Relaxed surfaces of CsAlSe2 (C2/c)

Miller indices refer to the conventional cell with roughly a = 11.1 Å, b = 11.1 Å, c = 17.0 Å, beta = 99.4°. A slab's termination, or an adsorbate's site, needn't be the most stable one. Unless it was free, the lattice is the bulk crystal's, which may come from another functional.

A (001) slab (8 Al, 8 Cs and 16 Se atoms), relaxed in r2SCAN:
32
Lattice="7.8577 0 0 0.0001 7.8577 0 0 0 30.2814" pbc="T T F"
Se 2.95 1.965 8.244
Se 2.95 5.894 8.153
Cs 6.873 5.895 8.613
Cs 6.875 1.966 8.674
Al 2.948 3.969 9.61
Al 2.948 7.819 9.61
Se 0.967 0.021 10.968
Se 4.925 0.021 10.974
Se 0.968 3.91 10.968
Se 4.925 3.91 10.973
Al 1.016 5.894 12.281
Al 4.876 5.894 12.286
Cs 2.941 1.966 13.421
Cs 6.881 1.964 13.43
Se 6.877 5.893 13.68
Se 2.944 5.894 13.754
Se 4.914 1.964 16.528
Se 0.98 1.964 16.601
Cs 0.977 5.893 16.852
Cs 4.917 5.892 16.86
Al 2.981 1.964 17.995
Al 6.842 1.964 18.001
Se 2.932 3.948 19.308
Se 6.89 3.948 19.314
Se 2.933 7.837 19.308
Se 6.89 7.837 19.314
Al 4.91 0.038 20.671
Al 4.91 3.889 20.671
Cs 0.983 5.892 21.608
Cs 0.985 1.963 21.668
Se 4.908 5.893 22.038
Se 4.908 1.964 22.128

A (110) slab (16 Al, 16 Cs and 32 Se atoms), relaxed in r2SCAN:
64
Lattice="7.8577 0 0 -1.9672 16.7899 0 0 0 33.1964" pbc="T T F"
Se -0.038 4.865 8.306
Se 3.97 4.864 8.309
Al 1.965 3.869 8.834
Cs 5.895 2.036 9.75
Se 1.965 1.831 9.987
Al 0.008 5.899 10.466
Al 3.923 5.897 10.47
Se 1.968 7.32 10.745
Se 5.892 7.281 10.731
Cs 3.931 10.298 11.133
Cs -0.005 10.187 11.252
Cs -0.001 15.348 11.392
Se 3.925 15.534 11.532
Al 1.964 3.027 12.123
Se -0.041 4.305 12.25
Se 3.97 4.304 12.253
Se 1.957 12.588 13.072
Se 5.901 12.593 13.074
Al 3.927 14.011 13.268
Cs 5.893 1.552 13.817
Se 1.965 1.375 13.87
Cs 5.895 6.432 14.52
Cs 1.961 6.456 14.523
Se 3.932 9.579 14.729
Se -0.002 9.644 14.785
Al 1.999 11.055 14.908
Al 5.859 11.06 14.909
Cs 0 14.786 15.38
Se 3.925 15.077 15.464
Al 1.964 2.485 16.041
Se -0.03 3.788 16.147
Se 3.955 3.793 16.149
Se 1.936 12.076 17.048
Se 5.921 12.081 17.049
Al 3.927 13.384 17.155
Se 1.965 0.793 17.732
Cs 5.891 1.083 17.817
Al 0.032 4.809 18.287
Al 3.892 4.814 18.289
Se 5.893 6.225 18.411
Se 1.959 6.291 18.468
Cs -0.005 9.437 18.676
Cs 3.93 9.413 18.673
Se 3.926 14.495 19.326
Cs -0.003 14.317 19.379
Al 1.964 1.858 19.928
Se -0.01 3.276 20.122
Se 3.934 3.281 20.124
Se 1.921 11.566 20.943
Se 5.932 11.565 20.947
Al 3.926 12.842 21.073
Se 1.965 0.335 21.665
Cs 5.891 0.521 21.805
Cs 5.896 5.682 21.944
Cs 1.96 5.572 22.063
Se 3.923 8.549 22.452
Se -0.001 8.588 22.465
Al 1.968 9.972 22.727
Al 5.882 9.97 22.73
Se 3.926 14.038 23.21
Cs -0.004 13.834 23.446
Al 3.925 12 24.362
Se 1.921 11.005 24.888
Se 5.929 11.004 24.89
